Relaxed structures from a DFT study of an adlayer of CN on Ir(111)

They can include metastable forms and reference structures, such as a clean host or a free molecule. Learned potentials proposed many of the starting structures, and made any amorphous part.

A slab (C7Ir96N7), relaxed in rev-vdW-DF2 with the first 64 atoms held:
110
Lattice="10.9144 0 0 -5.4572 9.4522 0 0 0 27.5" pbc="T T F"
Ir 1.364 0.788 6
Ir 4.093 0.788 6
Ir 6.822 0.788 6
Ir 9.55 0.788 6
Ir 0 3.151 6
Ir 2.729 3.151 6
Ir 5.457 3.151 6
Ir 8.186 3.151 6
Ir -1.364 5.514 6
Ir 1.364 5.514 6
Ir 4.093 5.514 6
Ir 6.822 5.514 6
Ir -2.729 7.877 6
Ir 0 7.877 6
Ir 2.729 7.877 6
Ir 5.457 7.877 6
Ir 0 0 8.228
Ir 2.729 0 8.228
Ir 5.457 0 8.228
Ir 8.186 0 8.228
Ir -1.364 2.363 8.228
Ir 1.364 2.363 8.228
Ir 4.093 2.363 8.228
Ir 6.822 2.363 8.228
Ir -2.729 4.726 8.228
Ir 0 4.726 8.228
Ir 2.729 4.726 8.228
Ir 5.457 4.726 8.228
Ir -4.093 7.089 8.228
Ir -1.364 7.089 8.228
Ir 1.364 7.089 8.228
Ir 4.093 7.089 8.228
Ir 0 1.575 10.456
Ir 2.729 1.575 10.456
Ir 5.457 1.575 10.456
Ir 8.186 1.575 10.456
Ir -1.364 3.938 10.456
Ir 1.364 3.938 10.456
Ir 4.093 3.938 10.456
Ir 6.822 3.938 10.456
Ir -2.729 6.301 10.456
Ir 0 6.301 10.456
Ir 2.729 6.301 10.456
Ir 5.457 6.301 10.456
Ir -4.093 8.665 10.456
Ir -1.364 8.665 10.456
Ir 1.364 8.665 10.456
Ir 4.093 8.665 10.456
Ir 1.364 0.788 12.684
Ir 4.093 0.788 12.684
Ir 6.822 0.788 12.684
Ir 9.55 0.788 12.684
Ir 0 3.151 12.684
Ir 2.729 3.151 12.684
Ir 5.457 3.151 12.684
Ir 8.186 3.151 12.684
Ir -1.364 5.514 12.684
Ir 1.364 5.514 12.684
Ir 4.093 5.514 12.684
Ir 6.822 5.514 12.684
Ir -2.729 7.877 12.684
Ir 0 7.877 12.684
Ir 2.729 7.877 12.684
Ir 5.457 7.877 12.684
Ir 5.474 0.001 14.875
Ir 1.366 2.357 14.875
Ir 4.103 2.351 14.905
Ir 9.548 2.363 14.918
Ir -2.719 4.715 14.924
Ir 0.005 4.724 14.918
Ir 2.734 4.738 14.901
Ir 5.465 4.727 14.896
Ir -4.084 7.086 14.915
Ir -1.358 7.086 14.926
Ir 1.374 7.087 14.878
Ir 4.106 7.085 14.939
Ir -5.442 9.436 14.904
Ir -2.711 9.446 14.945
Ir 2.746 9.445 14.89
Ir 6.843 2.368 14.951
Ir 0.026 1.564 17.032
Ir 4.117 3.932 17.037
Ir 1.384 8.654 17.021
Ir 2.737 1.555 17.099
Ir 8.194 1.584 17.126
Ir 1.374 3.913 17.113
Ir 6.841 3.894 17.135
Ir -2.672 6.31 17.064
Ir 2.772 6.293 17.116
Ir -1.344 8.634 17.126
Ir 5.478 1.587 17.151
Ir -1.349 3.932 17.172
Ir 0.006 6.291 17.151
Ir 5.462 6.306 17.163
Ir 4.13 8.637 17.16
Ir -4.066 8.652 17.176
C 8.968 0.162 18.736
C 5.072 0.516 18.735
C 2.029 3.001 18.72
C 6.048 5.306 18.739
C 1.156 6.399 18.734
C -1.228 3.947 19.12
C -4.091 8.597 19.127
N -0.783 9.01 19.348
N 8.377 1.011 19.354
N 2.554 2.146 19.381
N 6.5 4.383 19.367
N 2.178 6.477 19.365
N -1.086 3.979 20.285
N -4.148 8.53 20.297

A slab (C7Ir96N7), relaxed in rev-vdW-DF2 with the first 64 atoms held:
110
Lattice="10.9144 0 0 -5.4572 9.4522 0 0 0 27.5" pbc="T T F"
Ir 1.364 0.788 6
Ir 4.093 0.788 6
Ir 6.822 0.788 6
Ir 9.55 0.788 6
Ir 0 3.151 6
Ir 2.729 3.151 6
Ir 5.457 3.151 6
Ir 8.186 3.151 6
Ir -1.364 5.514 6
Ir 1.364 5.514 6
Ir 4.093 5.514 6
Ir 6.822 5.514 6
Ir -2.729 7.877 6
Ir 0 7.877 6
Ir 2.729 7.877 6
Ir 5.457 7.877 6
Ir 0 0 8.228
Ir 2.729 0 8.228
Ir 5.457 0 8.228
Ir 8.186 0 8.228
Ir -1.364 2.363 8.228
Ir 1.364 2.363 8.228
Ir 4.093 2.363 8.228
Ir 6.822 2.363 8.228
Ir -2.729 4.726 8.228
Ir 0 4.726 8.228
Ir 2.729 4.726 8.228
Ir 5.457 4.726 8.228
Ir -4.093 7.089 8.228
Ir -1.364 7.089 8.228
Ir 1.364 7.089 8.228
Ir 4.093 7.089 8.228
Ir 0 1.575 10.456
Ir 2.729 1.575 10.456
Ir 5.457 1.575 10.456
Ir 8.186 1.575 10.456
Ir -1.364 3.938 10.456
Ir 1.364 3.938 10.456
Ir 4.093 3.938 10.456
Ir 6.822 3.938 10.456
Ir -2.729 6.301 10.456
Ir 0 6.301 10.456
Ir 2.729 6.301 10.456
Ir 5.457 6.301 10.456
Ir -4.093 8.665 10.456
Ir -1.364 8.665 10.456
Ir 1.364 8.665 10.456
Ir 4.093 8.665 10.456
Ir 1.364 0.788 12.684
Ir 4.093 0.788 12.684
Ir 6.822 0.788 12.684
Ir 9.55 0.788 12.684
Ir 0 3.151 12.684
Ir 2.729 3.151 12.684
Ir 5.457 3.151 12.684
Ir 8.186 3.151 12.684
Ir -1.364 5.514 12.684
Ir 1.364 5.514 12.684
Ir 4.093 5.514 12.684
Ir 6.822 5.514 12.684
Ir -2.729 7.877 12.684
Ir 0 7.877 12.684
Ir 2.729 7.877 12.684
Ir 5.457 7.877 12.684
Ir 2.751 0.006 14.882
Ir 5.47 0.015 14.902
Ir 1.378 2.367 14.896
Ir 4.105 2.375 14.949
Ir 9.541 2.358 14.895
Ir -0.002 4.744 14.919
Ir 2.719 4.718 14.927
Ir 5.459 4.707 14.912
Ir 8.188 4.709 14.911
Ir -4.085 7.093 14.921
Ir -1.362 7.077 14.921
Ir 1.382 7.089 14.907
Ir 4.099 7.094 14.898
Ir 2.714 9.447 14.913
Ir 5.458 9.449 14.894
Ir 6.83 2.356 14.953
Ir 0.008 1.569 17.005
Ir 5.464 6.349 17.04
Ir -1.372 8.66 17.03
Ir 8.177 1.574 17.121
Ir -1.348 3.931 17.129
Ir 1.386 3.919 17.11
Ir 4.104 3.897 17.135
Ir -2.717 6.333 17.121
Ir -0.012 6.302 17.101
Ir 2.756 6.295 17.127
Ir -4.082 8.642 17.119
Ir 1.364 8.651 17.129
Ir 2.747 1.573 17.155
Ir 5.466 1.583 17.187
Ir 6.844 3.924 17.155
Ir 4.126 8.639 17.16
C 9.173 0.278 18.73
C 2.111 0.628 18.747
C -0.22 3.749 18.723
C 7.249 5.012 18.734
C 3.475 5.412 18.723
C 0.668 7.753 18.732
C 5.434 1.478 19.138
N 8.741 1.203 19.367
N 0.791 3.674 19.369
N 4.032 4.578 19.386
N -3.205 5.932 19.36
N 0.104 6.903 19.368
N -3.875 9.201 19.375
N 5.395 1.364 20.305

A slab (C7Ir96N7), relaxed in rev-vdW-DF2 with the first 64 atoms held:
110
Lattice="10.9144 0 0 -5.4572 9.4522 0 0 0 27.5" pbc="T T F"
Ir 1.364 0.788 6
Ir 4.093 0.788 6
Ir 6.822 0.788 6
Ir 9.55 0.788 6
Ir 0 3.151 6
Ir 2.729 3.151 6
Ir 5.457 3.151 6
Ir 8.186 3.151 6
Ir -1.364 5.514 6
Ir 1.364 5.514 6
Ir 4.093 5.514 6
Ir 6.822 5.514 6
Ir -2.729 7.877 6
Ir 0 7.877 6
Ir 2.729 7.877 6
Ir 5.457 7.877 6
Ir 0 0 8.228
Ir 2.729 0 8.228
Ir 5.457 0 8.228
Ir 8.186 0 8.228
Ir -1.364 2.363 8.228
Ir 1.364 2.363 8.228
Ir 4.093 2.363 8.228
Ir 6.822 2.363 8.228
Ir -2.729 4.726 8.228
Ir 0 4.726 8.228
Ir 2.729 4.726 8.228
Ir 5.457 4.726 8.228
Ir -4.093 7.089 8.228
Ir -1.364 7.089 8.228
Ir 1.364 7.089 8.228
Ir 4.093 7.089 8.228
Ir 0 1.575 10.456
Ir 2.729 1.575 10.456
Ir 5.457 1.575 10.456
Ir 8.186 1.575 10.456
Ir -1.364 3.938 10.456
Ir 1.364 3.938 10.456
Ir 4.093 3.938 10.456
Ir 6.822 3.938 10.456
Ir -2.729 6.301 10.456
Ir 0 6.301 10.456
Ir 2.729 6.301 10.456
Ir 5.457 6.301 10.456
Ir -4.093 8.665 10.456
Ir -1.364 8.665 10.456
Ir 1.364 8.665 10.456
Ir 4.093 8.665 10.456
Ir 1.364 0.788 12.684
Ir 4.093 0.788 12.684
Ir 6.822 0.788 12.684
Ir 9.55 0.788 12.684
Ir 0 3.151 12.684
Ir 2.729 3.151 12.684
Ir 5.457 3.151 12.684
Ir 8.186 3.151 12.684
Ir -1.364 5.514 12.684
Ir 1.364 5.514 12.684
Ir 4.093 5.514 12.684
Ir 6.822 5.514 12.684
Ir -2.729 7.877 12.684
Ir 0 7.877 12.684
Ir 2.729 7.877 12.684
Ir 5.457 7.877 12.684
Ir 4.094 2.346 14.904
Ir 1.361 2.357 14.875
Ir 9.541 2.363 14.917
Ir -2.709 4.727 14.914
Ir -0.001 4.724 14.922
Ir 2.724 4.737 14.902
Ir 5.467 4.724 14.888
Ir -4.076 7.091 14.913
Ir -1.363 7.085 14.944
Ir 1.363 7.086 14.879
Ir -2.719 9.44 14.946
Ir 0.004 9.449 14.878
Ir 2.735 9.443 14.886
Ir 5.463 9.439 14.902
Ir 6.838 2.373 14.954
Ir 4.115 7.08 14.951
Ir 0.011 1.562 17.029
Ir 4.108 3.935 17.04
Ir 1.373 8.654 17.02
Ir 2.727 1.553 17.096
Ir 8.175 1.586 17.127
Ir 1.363 3.913 17.117
Ir 6.782 3.887 17.117
Ir -2.659 6.319 17.147
Ir 2.768 6.291 17.122
Ir 5.41 6.283 17.118
Ir -1.355 8.636 17.122
Ir 5.47 1.59 17.162
Ir -1.344 3.908 17.167
Ir 0.007 6.289 17.155
Ir 4.107 8.639 17.167
Ir -4.094 8.674 17.176
C 7.108 5.666 18.569
C 8.932 0.155 18.741
C 5.049 0.51 18.735
C 2.024 3.002 18.721
C 1.157 6.396 18.739
C -1.27 3.889 19.119
N 6.146 5.106 19.083
C -4.192 8.669 19.126
N -0.819 9.006 19.343
N 8.337 0.999 19.361
N 2.551 2.148 19.38
N 2.177 6.479 19.373
N -1.196 3.91 20.29
N -4.294 8.633 20.295

A slab (C7Ir96N7), relaxed in rev-vdW-DF2 with the first 64 atoms held:
110
Lattice="10.9144 0 0 -5.4572 9.4522 0 0 0 27.5" pbc="T T F"
Ir 1.364 0.788 6
Ir 4.093 0.788 6
Ir 6.822 0.788 6
Ir 9.55 0.788 6
Ir 0 3.151 6
Ir 2.729 3.151 6
Ir 5.457 3.151 6
Ir 8.186 3.151 6
Ir -1.364 5.514 6
Ir 1.364 5.514 6
Ir 4.093 5.514 6
Ir 6.822 5.514 6
Ir -2.729 7.877 6
Ir 0 7.877 6
Ir 2.729 7.877 6
Ir 5.457 7.877 6
Ir 0 0 8.228
Ir 2.729 0 8.228
Ir 5.457 0 8.228
Ir 8.186 0 8.228
Ir -1.364 2.363 8.228
Ir 1.364 2.363 8.228
Ir 4.093 2.363 8.228
Ir 6.822 2.363 8.228
Ir -2.729 4.726 8.228
Ir 0 4.726 8.228
Ir 2.729 4.726 8.228
Ir 5.457 4.726 8.228
Ir -4.093 7.089 8.228
Ir -1.364 7.089 8.228
Ir 1.364 7.089 8.228
Ir 4.093 7.089 8.228
Ir 0 1.575 10.456
Ir 2.729 1.575 10.456
Ir 5.457 1.575 10.456
Ir 8.186 1.575 10.456
Ir -1.364 3.938 10.456
Ir 1.364 3.938 10.456
Ir 4.093 3.938 10.456
Ir 6.822 3.938 10.456
Ir -2.729 6.301 10.456
Ir 0 6.301 10.456
Ir 2.729 6.301 10.456
Ir 5.457 6.301 10.456
Ir -4.093 8.665 10.456
Ir -1.364 8.665 10.456
Ir 1.364 8.665 10.456
Ir 4.093 8.665 10.456
Ir 1.364 0.788 12.684
Ir 4.093 0.788 12.684
Ir 6.822 0.788 12.684
Ir 9.55 0.788 12.684
Ir 0 3.151 12.684
Ir 2.729 3.151 12.684
Ir 5.457 3.151 12.684
Ir 8.186 3.151 12.684
Ir -1.364 5.514 12.684
Ir 1.364 5.514 12.684
Ir 4.093 5.514 12.684
Ir 6.822 5.514 12.684
Ir -2.729 7.877 12.684
Ir 0 7.877 12.684
Ir 2.729 7.877 12.684
Ir 5.457 7.877 12.684
Ir 5.468 0.008 14.907
Ir 6.839 2.35 14.918
Ir -1.36 2.359 14.884
Ir 1.381 2.359 14.89
Ir 4.103 2.366 14.934
Ir -0.003 4.735 14.88
Ir 2.731 4.714 14.914
Ir 5.469 4.719 14.939
Ir 8.182 4.722 14.938
Ir -4.093 7.097 14.916
Ir -1.368 7.083 14.91
Ir 1.388 7.085 14.911
Ir 4.11 7.08 14.924
Ir -5.444 9.44 14.886
Ir -2.699 9.448 14.909
Ir 2.725 9.424 14.916
Ir 0.014 1.576 17.002
Ir 0.016 6.28 17.034
Ir 5.469 1.582 17.146
Ir 8.227 1.567 17.088
Ir 1.368 3.929 17.101
Ir 4.068 3.91 17.114
Ir 6.878 3.905 17.118
Ir -2.675 6.289 17.127
Ir 2.749 6.297 17.146
Ir 1.407 8.627 17.109
Ir -4.06 8.674 17.091
Ir -1.331 8.653 17.131
Ir 2.749 1.586 17.153
Ir -1.357 3.937 17.151
Ir 5.505 6.337 17.16
Ir 4.125 8.638 17.152
C 9.201 0.267 18.732
C 2.027 0.719 18.749
C 6.674 6.322 18.745
C -0.203 8.446 18.723
C 6.068 2.515 18.757
C -0.251 3.843 18.754
C 3.338 5.348 18.756
N 8.806 1.177 19.407
N 6.628 3.369 19.387
N 0.733 3.802 19.438
N 3.785 4.447 19.409
N -3.218 6.348 19.377
N 0.797 8.361 19.385
N -4.009 9.367 19.422

A slab (C8Ir96N8), relaxed in rev-vdW-DF2 with the first 64 atoms held:
112
Lattice="10.9144 0 0 -5.4572 9.4522 0 0 0 27.5" pbc="T T F"
Ir 1.364 0.788 6
Ir 4.093 0.788 6
Ir 6.822 0.788 6
Ir 9.55 0.788 6
Ir 0 3.151 6
Ir 2.729 3.151 6
Ir 5.457 3.151 6
Ir 8.186 3.151 6
Ir -1.364 5.514 6
Ir 1.364 5.514 6
Ir 4.093 5.514 6
Ir 6.822 5.514 6
Ir -2.729 7.877 6
Ir 0 7.877 6
Ir 2.729 7.877 6
Ir 5.457 7.877 6
Ir 0 0 8.228
Ir 2.729 0 8.228
Ir 5.457 0 8.228
Ir 8.186 0 8.228
Ir -1.364 2.363 8.228
Ir 1.364 2.363 8.228
Ir 4.093 2.363 8.228
Ir 6.822 2.363 8.228
Ir -2.729 4.726 8.228
Ir 0 4.726 8.228
Ir 2.729 4.726 8.228
Ir 5.457 4.726 8.228
Ir -4.093 7.089 8.228
Ir -1.364 7.089 8.228
Ir 1.364 7.089 8.228
Ir 4.093 7.089 8.228
Ir 0 1.575 10.456
Ir 2.729 1.575 10.456
Ir 5.457 1.575 10.456
Ir 8.186 1.575 10.456
Ir -1.364 3.938 10.456
Ir 1.364 3.938 10.456
Ir 4.093 3.938 10.456
Ir 6.822 3.938 10.456
Ir -2.729 6.301 10.456
Ir 0 6.301 10.456
Ir 2.729 6.301 10.456
Ir 5.457 6.301 10.456
Ir -4.093 8.665 10.456
Ir -1.364 8.665 10.456
Ir 1.364 8.665 10.456
Ir 4.093 8.665 10.456
Ir 1.364 0.788 12.684
Ir 4.093 0.788 12.684
Ir 6.822 0.788 12.684
Ir 9.55 0.788 12.684
Ir 0 3.151 12.684
Ir 2.729 3.151 12.684
Ir 5.457 3.151 12.684
Ir 8.186 3.151 12.684
Ir -1.364 5.514 12.684
Ir 1.364 5.514 12.684
Ir 4.093 5.514 12.684
Ir 6.822 5.514 12.684
Ir -2.729 7.877 12.684
Ir 0 7.877 12.684
Ir 2.729 7.877 12.684
Ir 5.457 7.877 12.684
Ir 0.02 0.005 14.938
Ir 1.382 2.344 14.917
Ir -1.356 2.357 14.891
Ir 4.113 2.368 14.938
Ir 6.837 2.358 14.901
Ir -2.709 4.731 14.938
Ir 0.015 4.721 14.901
Ir 2.737 4.72 14.891
Ir 5.475 4.707 14.917
Ir -4.085 7.083 14.891
Ir -1.347 7.07 14.917
Ir 1.384 7.095 14.939
Ir 4.108 7.084 14.902
Ir -2.714 9.447 14.901
Ir 0.008 9.446 14.891
Ir 2.746 9.433 14.917
Ir 8.224 1.558 17.037
Ir 1.402 3.921 17.037
Ir 5.495 6.284 17.037
Ir -1.327 8.647 17.036
Ir 0.047 1.529 17.123
Ir 5.483 1.57 17.144
Ir -1.338 3.934 17.145
Ir 4.139 3.892 17.123
Ir -2.683 6.255 17.123
Ir 2.755 6.296 17.145
Ir 1.411 8.619 17.123
Ir -4.067 8.659 17.145
Ir 2.762 1.561 17.159
Ir 6.855 3.924 17.159
Ir 0.033 6.288 17.16
Ir 4.127 8.65 17.159
C 6.115 0.606 18.724
C -0.708 2.969 18.725
C 3.381 5.33 18.725
C -3.44 7.693 18.726
C 2.882 1.391 19.1
C 6.972 3.757 19.1
C 0.148 6.126 19.101
C 4.246 8.484 19.1
N -0.202 2.066 19.343
N 3.885 4.425 19.343
N -2.937 6.788 19.343
N 1.165 9.156 19.343
N 2.996 1.213 20.255
N 7.082 3.582 20.256
N 0.257 5.958 20.258
N 4.359 8.312 20.256

A slab (C8Ir96N8), relaxed in rev-vdW-DF2 with the first 64 atoms held:
112
Lattice="10.9144 0 0 -5.4572 9.4522 0 0 0 27.5" pbc="T T F"
Ir 1.364 0.788 6
Ir 4.093 0.788 6
Ir 6.822 0.788 6
Ir 9.55 0.788 6
Ir 0 3.151 6
Ir 2.729 3.151 6
Ir 5.457 3.151 6
Ir 8.186 3.151 6
Ir -1.364 5.514 6
Ir 1.364 5.514 6
Ir 4.093 5.514 6
Ir 6.822 5.514 6
Ir -2.729 7.877 6
Ir 0 7.877 6
Ir 2.729 7.877 6
Ir 5.457 7.877 6
Ir 0 0 8.228
Ir 2.729 0 8.228
Ir 5.457 0 8.228
Ir 8.186 0 8.228
Ir -1.364 2.363 8.228
Ir 1.364 2.363 8.228
Ir 4.093 2.363 8.228
Ir 6.822 2.363 8.228
Ir -2.729 4.726 8.228
Ir 0 4.726 8.228
Ir 2.729 4.726 8.228
Ir 5.457 4.726 8.228
Ir -4.093 7.089 8.228
Ir -1.364 7.089 8.228
Ir 1.364 7.089 8.228
Ir 4.093 7.089 8.228
Ir 0 1.575 10.456
Ir 2.729 1.575 10.456
Ir 5.457 1.575 10.456
Ir 8.186 1.575 10.456
Ir -1.364 3.938 10.456
Ir 1.364 3.938 10.456
Ir 4.093 3.938 10.456
Ir 6.822 3.938 10.456
Ir -2.729 6.301 10.456
Ir 0 6.301 10.456
Ir 2.729 6.301 10.456
Ir 5.457 6.301 10.456
Ir -4.093 8.665 10.456
Ir -1.364 8.665 10.456
Ir 1.364 8.665 10.456
Ir 4.093 8.665 10.456
Ir 1.364 0.788 12.684
Ir 4.093 0.788 12.684
Ir 6.822 0.788 12.684
Ir 9.55 0.788 12.684
Ir 0 3.151 12.684
Ir 2.729 3.151 12.684
Ir 5.457 3.151 12.684
Ir 8.186 3.151 12.684
Ir -1.364 5.514 12.684
Ir 1.364 5.514 12.684
Ir 4.093 5.514 12.684
Ir 6.822 5.514 12.684
Ir -2.729 7.877 12.684
Ir 0 7.877 12.684
Ir 2.729 7.877 12.684
Ir 5.457 7.877 12.684
Ir 2.741 0 14.891
Ir 6.824 2.345 14.93
Ir 9.556 2.348 14.91
Ir 1.372 2.356 14.879
Ir 4.102 2.361 14.927
Ir -2.727 4.722 14.881
Ir 0.003 4.716 14.901
Ir 2.724 4.735 14.885
Ir 5.452 4.705 14.902
Ir -1.35 7.077 14.891
Ir 1.367 7.101 14.945
Ir 4.09 7.086 14.945
Ir 6.806 7.096 14.901
Ir -0.001 9.445 14.914
Ir 5.458 9.448 14.95
Ir 2.729 9.441 14.963
Ir 1.345 3.936 17.028
Ir -2.703 6.274 17.018
Ir 0.008 1.568 17.106
Ir 2.741 1.588 17.118
Ir 8.206 1.574 17.118
Ir -1.352 3.94 17.144
Ir 4.08 3.892 17.104
Ir 6.808 3.933 17.113
Ir 5.462 6.316 17.103
Ir -4.111 8.638 17.101
Ir -1.36 8.625 17.107
Ir 1.364 8.63 17.146
Ir 5.439 1.577 17.166
Ir -0.006 6.259 17.165
Ir 2.715 6.304 17.155
Ir 4.106 8.65 17.189
C 1.626 1.766 18.716
C 6.406 5 18.705
C 3.088 5.205 18.727
C -2.482 8.396 18.697
C 5.983 0.57 18.756
C 8.95 3.011 18.756
C -0.092 6.108 19.113
C 4.112 8.612 19.135
N 3.485 4.251 19.343
N 0.645 1.854 19.402
N 8.425 2.15 19.404
N 5.947 5.886 19.373
N -3.481 8.357 19.362
N 1.001 9.099 19.365
N -0.178 5.969 20.275
N 4.115 8.567 20.308

A slab (C8Ir96N8), relaxed in rev-vdW-DF2 with the first 64 atoms held:
112
Lattice="10.9144 0 0 -5.4572 9.4522 0 0 0 27.5" pbc="T T F"
Ir 1.364 0.788 6
Ir 4.093 0.788 6
Ir 6.822 0.788 6
Ir 9.55 0.788 6
Ir 0 3.151 6
Ir 2.729 3.151 6
Ir 5.457 3.151 6
Ir 8.186 3.151 6
Ir -1.364 5.514 6
Ir 1.364 5.514 6
Ir 4.093 5.514 6
Ir 6.822 5.514 6
Ir -2.729 7.877 6
Ir 0 7.877 6
Ir 2.729 7.877 6
Ir 5.457 7.877 6
Ir 0 0 8.228
Ir 2.729 0 8.228
Ir 5.457 0 8.228
Ir 8.186 0 8.228
Ir -1.364 2.363 8.228
Ir 1.364 2.363 8.228
Ir 4.093 2.363 8.228
Ir 6.822 2.363 8.228
Ir -2.729 4.726 8.228
Ir 0 4.726 8.228
Ir 2.729 4.726 8.228
Ir 5.457 4.726 8.228
Ir -4.093 7.089 8.228
Ir -1.364 7.089 8.228
Ir 1.364 7.089 8.228
Ir 4.093 7.089 8.228
Ir 0 1.575 10.456
Ir 2.729 1.575 10.456
Ir 5.457 1.575 10.456
Ir 8.186 1.575 10.456
Ir -1.364 3.938 10.456
Ir 1.364 3.938 10.456
Ir 4.093 3.938 10.456
Ir 6.822 3.938 10.456
Ir -2.729 6.301 10.456
Ir 0 6.301 10.456
Ir 2.729 6.301 10.456
Ir 5.457 6.301 10.456
Ir -4.093 8.665 10.456
Ir -1.364 8.665 10.456
Ir 1.364 8.665 10.456
Ir 4.093 8.665 10.456
Ir 1.364 0.788 12.684
Ir 4.093 0.788 12.684
Ir 6.822 0.788 12.684
Ir 9.55 0.788 12.684
Ir 0 3.151 12.684
Ir 2.729 3.151 12.684
Ir 5.457 3.151 12.684
Ir 8.186 3.151 12.684
Ir -1.364 5.514 12.684
Ir 1.364 5.514 12.684
Ir 4.093 5.514 12.684
Ir 6.822 5.514 12.684
Ir -2.729 7.877 12.684
Ir 0 7.877 12.684
Ir 2.729 7.877 12.684
Ir 5.457 7.877 12.684
Ir 0.018 0.008 14.94
Ir 2.742 0 14.904
Ir 1.378 2.349 14.916
Ir -1.357 2.359 14.891
Ir 6.83 2.361 14.915
Ir -2.713 4.735 14.938
Ir 0.011 4.728 14.903
Ir 2.734 4.725 14.891
Ir 5.471 4.712 14.918
Ir -4.087 7.087 14.891
Ir -1.349 7.074 14.913
Ir 1.381 7.091 14.922
Ir 4.103 7.09 14.899
Ir 0.011 9.443 14.891
Ir 2.748 9.439 14.906
Ir 4.115 2.367 14.957
Ir 8.218 1.566 17.035
Ir 1.394 3.931 17.035
Ir 5.489 6.297 17.037
Ir -1.332 8.66 17.035
Ir 0.04 1.539 17.126
Ir 5.472 1.588 17.128
Ir -1.342 3.944 17.145
Ir 4.13 3.909 17.128
Ir -2.686 6.265 17.121
Ir 2.746 6.31 17.139
Ir 1.406 8.638 17.145
Ir -4.075 8.668 17.145
Ir 2.755 1.571 17.166
Ir 6.852 3.934 17.163
Ir 0.031 6.297 17.155
Ir 4.122 8.657 17.159
C 6.327 0.195 18.73
C -0.739 2.973 18.729
C 3.377 5.345 18.723
C -3.421 7.722 18.724
C 2.764 1.459 19.111
C 6.974 3.9 19.108
C 0.164 6.228 19.103
C 4.149 8.542 19.109
N 5.798 1.087 19.344
N -0.257 2.056 19.345
N 3.881 4.445 19.346
N -2.886 6.837 19.343
N 2.757 1.331 20.279
N 7.103 3.867 20.275
N 0.3 6.162 20.267
N 4.154 8.417 20.276

A slab (C8Ir96N8), relaxed in rev-vdW-DF2 with the first 64 atoms held:
112
Lattice="10.9144 0 0 -5.4572 9.4522 0 0 0 27.5" pbc="T T F"
Ir 1.364 0.788 6
Ir 4.093 0.788 6
Ir 6.822 0.788 6
Ir 9.55 0.788 6
Ir 0 3.151 6
Ir 2.729 3.151 6
Ir 5.457 3.151 6
Ir 8.186 3.151 6
Ir -1.364 5.514 6
Ir 1.364 5.514 6
Ir 4.093 5.514 6
Ir 6.822 5.514 6
Ir -2.729 7.877 6
Ir 0 7.877 6
Ir 2.729 7.877 6
Ir 5.457 7.877 6
Ir 0 0 8.228
Ir 2.729 0 8.228
Ir 5.457 0 8.228
Ir 8.186 0 8.228
Ir -1.364 2.363 8.228
Ir 1.364 2.363 8.228
Ir 4.093 2.363 8.228
Ir 6.822 2.363 8.228
Ir -2.729 4.726 8.228
Ir 0 4.726 8.228
Ir 2.729 4.726 8.228
Ir 5.457 4.726 8.228
Ir -4.093 7.089 8.228
Ir -1.364 7.089 8.228
Ir 1.364 7.089 8.228
Ir 4.093 7.089 8.228
Ir 0 1.575 10.456
Ir 2.729 1.575 10.456
Ir 5.457 1.575 10.456
Ir 8.186 1.575 10.456
Ir -1.364 3.938 10.456
Ir 1.364 3.938 10.456
Ir 4.093 3.938 10.456
Ir 6.822 3.938 10.456
Ir -2.729 6.301 10.456
Ir 0 6.301 10.456
Ir 2.729 6.301 10.456
Ir 5.457 6.301 10.456
Ir -4.093 8.665 10.456
Ir -1.364 8.665 10.456
Ir 1.364 8.665 10.456
Ir 4.093 8.665 10.456
Ir 1.364 0.788 12.684
Ir 4.093 0.788 12.684
Ir 6.822 0.788 12.684
Ir 9.55 0.788 12.684
Ir 0 3.151 12.684
Ir 2.729 3.151 12.684
Ir 5.457 3.151 12.684
Ir 8.186 3.151 12.684
Ir -1.364 5.514 12.684
Ir 1.364 5.514 12.684
Ir 4.093 5.514 12.684
Ir 6.822 5.514 12.684
Ir -2.729 7.877 12.684
Ir 0 7.877 12.684
Ir 2.729 7.877 12.684
Ir 5.457 7.877 12.684
Ir 0.021 0.009 14.936
Ir 6.839 2.34 14.932
Ir 9.55 2.343 14.927
Ir 1.372 2.352 14.906
Ir 4.107 2.371 14.907
Ir -2.706 4.715 14.903
Ir 0.012 4.724 14.898
Ir 2.728 4.741 14.878
Ir 5.47 4.71 14.903
Ir -4.084 7.082 14.895
Ir -1.331 7.091 14.902
Ir 1.387 7.102 14.93
Ir 4.122 7.084 14.932
Ir 0.017 9.441 14.945
Ir 2.757 9.432 14.927
Ir -2.718 9.45 14.896
Ir 1.4 3.934 17.026
Ir -2.653 6.26 17.032
Ir 0.067 1.547 17.12
Ir 2.745 1.598 17.127
Ir 5.464 1.605 17.102
Ir 8.2 1.578 17.126
Ir -1.347 3.94 17.147
Ir 4.099 3.946 17.085
Ir 6.873 3.905 17.143
Ir 2.754 6.319 17.134
Ir 5.503 6.303 17.096
Ir -1.303 8.617 17.107
Ir -4.066 8.662 17.127
Ir 0.044 6.293 17.167
Ir 1.395 8.644 17.182
Ir 4.183 8.636 17.155
C 3.849 1.6 18.74
C -0.547 3.059 18.704
C 6.528 4.998 18.713
C 3.154 5.285 18.739
C -2.935 8.31 18.678
C 7.326 0.261 18.757
C 0.155 6.132 19.112
C 4.428 8.562 19.095
N 7.833 1.191 19.332
N 0.073 2.238 19.332
N -1.941 8.209 19.349
N 4.848 1.627 19.398
N 3.539 4.393 19.437
N 6.122 5.929 19.356
N 0.261 5.96 20.268
N 4.575 8.512 20.258
